Relaxed surfaces of BaAl2Zn3 (P6/mmm)

Miller indices refer to the conventional cell with roughly a = 5.8 Å, c = 4.2 Å. A slab's termination, or an adsorbate's site, needn't be the most stable one. Unless it was free, the lattice is the bulk crystal's, which may come from another functional.

A (20-21) slab (20 Al, 10 Ba and 30 Zn atoms), relaxed in r2SCAN+rVV10 with the first 18 atoms held:
60
Lattice="10.0796 0 0 -3.3548 11.1358 0 0 0 26.5401" pbc="T T F"
Al 1.685 3.544 11.48
Al 0.008 9.112 11.48
Ba 6.725 2.026 12.196
Ba 5.047 7.594 12.196
Al 1.685 0.508 12.912
Al 0.008 6.076 12.912
Zn 3.366 2.532 13.27
Zn 2.527 5.316 13.27
Zn 7.567 5.316 13.27
Zn 1.689 8.1 13.27
Zn 0.85 10.884 13.27
Zn 5.89 10.884 13.27
Al 5.047 4.557 13.628
Al 3.37 10.125 13.628
Ba 0.008 3.039 14.344
Ba -1.67 8.607 14.344
Al 5.047 1.521 15.06
Al 3.37 7.089 15.06
Ba 6.433 11.059 7.867
Al 2.916 9.98 8.815
Zn 6.818 1.207 8.862
Al 3.108 3.969 8.87
Zn 4.651 8.301 8.944
Al 6.941 7.184 9.028
Zn 0.744 3.114 9.091
Al 8.315 3.204 9.109
Zn 5.596 3.35 9.074
Zn 4.762 5.842 9.158
Ba 1.306 6.77 9.449
Zn -1.432 8.917 9.394
Ba 3.407 0.778 9.789
Al 6.834 5.028 10.641
Al 4.838 10.591 10.69
Zn -0.053 1.489 10.993
Zn -0.769 4.336 11.18
Zn -2.744 10.007 11.226
Zn 4.179 4.265 11.258
Zn -1.729 7.052 11.274
Zn 2.408 9.782 11.316
Zn 2.647 0.851 15.224
Zn 7.798 0.626 15.314
Zn 6.784 3.581 15.266
Zn 0.876 6.368 15.282
Zn 5.824 6.297 15.361
Zn 5.108 9.144 15.547
Al 0.217 0.041 15.85
Al 8.3 5.605 15.899
Ba 1.647 9.854 16.752
Zn 6.487 1.715 17.146
Ba 3.749 3.863 17.091
Zn 0.293 4.791 17.382
Al 6.819 7.429 17.431
Zn 4.311 7.518 17.449
Al 8.193 3.449 17.512
Zn -0.541 7.283 17.466
Zn 0.404 2.331 17.596
Al 2.139 0.653 17.725
Al 1.946 6.663 17.671
Zn -1.764 9.426 17.678
Ba 5.347 10.71 18.673

A (20-21) slab (10 Al, 5 Ba and 15 Zn atoms), relaxed in r2SCAN+rVV10 with the first 11 atoms held:
30
Lattice="5.8151 0 0 2.9075 9.6511 0 0 0 25.8241" pbc="T T F"
Ba 2.908 0.884 11.48
Al 5.815 5.271 12.196
Zn 5.815 2.64 12.554
Zn 4.361 7.465 12.554
Zn 7.269 7.465 12.554
Al 5.815 0.008 12.912
Ba 2.908 4.395 13.628
Al 5.815 8.783 14.344
Zn 1.454 1.326 14.702
Zn 4.361 1.326 14.702
Zn 5.815 6.151 14.702
Al 2.908 7.92 8.099
Zn 1.575 0.267 8.371
Zn 4.239 0.267 8.372
Zn 2.905 5.1 8.426
Al 2.904 2.593 8.578
Ba 5.815 6.654 8.813
Al 5.815 1.944 9.653
Zn 1.474 3.914 10.493
Zn 4.34 3.915 10.493
Zn 2.908 8.844 10.504
Al 2.907 6.222 10.762
Al 5.815 3.486 15.143
Ba 2.906 7.937 15.878
Al 2.909 2.713 16.521
Zn 2.908 0.12 16.758
Zn 4.378 4.94 16.839
Zn 7.253 4.94 16.838
Al 5.813 7.08 17.186
Ba 5.816 1.776 18.037

A (11-20) slab (10 Al, 5 Ba and 15 Zn atoms), relaxed in r2SCAN+rVV10:
30
Lattice="4.1165 0 0 0 10.072 0 0 0 30.3377" pbc="T T F"
Al 0 5.697 8.505
Zn 2.058 6.975 8.985
Ba 0 9.633 9.113
Zn 2.058 4.501 9.323
Al 0 3.031 9.402
Zn 2.058 2.453 10.776
Zn 2.058 7.982 11.182
Ba 0 5.364 12.124
Zn 2.058 0.3 12.217
Al 0 1.887 12.159
Al 0 8.752 12.439
Zn 2.058 2.83 13.749
Zn 2.058 7.844 13.804
Ba 0 0.417 15.169
Al 0 3.753 15.169
Zn 2.058 5.344 15.169
Al 0 7.051 15.169
Zn 2.058 7.844 16.534
Zn 2.058 2.83 16.589
Al 0 8.752 17.899
Zn 2.058 0.3 18.12
Al 0 1.887 18.179
Ba 0 5.364 18.214
Zn 2.058 7.982 19.156
Zn 2.058 2.453 19.562
Al 0 3.031 20.936
Zn 2.058 4.501 21.014
Ba 0 9.633 21.225
Zn 2.058 6.975 21.353
Al 0 5.697 21.833

A (11-21) slab (20 Al, 10 Ba and 30 Zn atoms), relaxed in r2SCAN+rVV10 with the first 14 atoms held:
60
Lattice="7.1247 0 0 -0.0107 14.2494 0 0 0 27.6745" pbc="T T F"
Zn 4.754 2.369 12.65
Zn 4.749 9.493 12.65
Zn 2.381 1.18 13.837
Al 0.005 2.368 13.837
Ba 2.378 4.743 13.837
Zn 5.941 4.743 13.837
Al 4.752 7.118 13.837
Zn 2.376 8.305 13.837
Al 0 9.492 13.837
Ba 2.373 11.867 13.837
Zn 5.935 11.867 13.837
Al 4.746 14.242 13.837
Zn 0.003 7.117 15.025
Zn -0.003 14.241 15.025
Zn 0.202 0.254 8.39
Ba 4.43 2.327 8.565
Ba 4.749 9.607 8.796
Al 2.581 13.578 8.817
Al 0.292 11.908 8.902
Al 6.805 4.866 9.122
Al 2.213 7.195 9.113
Zn 4.457 6.009 9.172
Zn 1.157 9.557 9.236
Zn 5.109 13.267 9.154
Zn 0.778 2.539 9.259
Zn 2.179 4.761 10.111
Zn 2.362 11.705 10.472
Zn 3.653 0.069 11.326
Al 4.632 4.604 11.333
Al 2.422 2.444 11.401
Zn 7.09 10.634 11.44
Zn 7.049 3.613 11.546
Zn 3.563 7.082 11.497
Ba 7.024 7.132 11.508
Al 2.417 9.382 11.502
Al 4.782 11.931 11.468
Ba 0.14 14.22 11.527
Zn 4.833 5.872 16.128
Ba 4.606 9.514 16.147
Al 2.34 0.103 16.172
Zn 1.194 2.404 16.177
Ba 4.857 2.354 16.166
Al 7.089 11.804 16.207
Zn 4.781 13.1 16.234
Al 0.125 4.882 16.342
Al 2.335 7.041 16.274
Zn 1.104 9.416 16.348
Zn 2.384 12.029 17.203
Zn 2.578 4.724 17.564
Zn 3.979 6.946 18.416
Zn 3.589 14.177 18.438
Zn 0.3 3.476 18.502
Zn 6.762 10.468 18.52
Al 2.544 2.29 18.561
Al 5.076 4.62 18.552
Al 4.455 11.827 18.772
Al 2.165 10.157 18.857
Ba -0.003 14.127 18.879
Ba 0.327 7.158 19.11
Zn 4.555 9.231 19.284
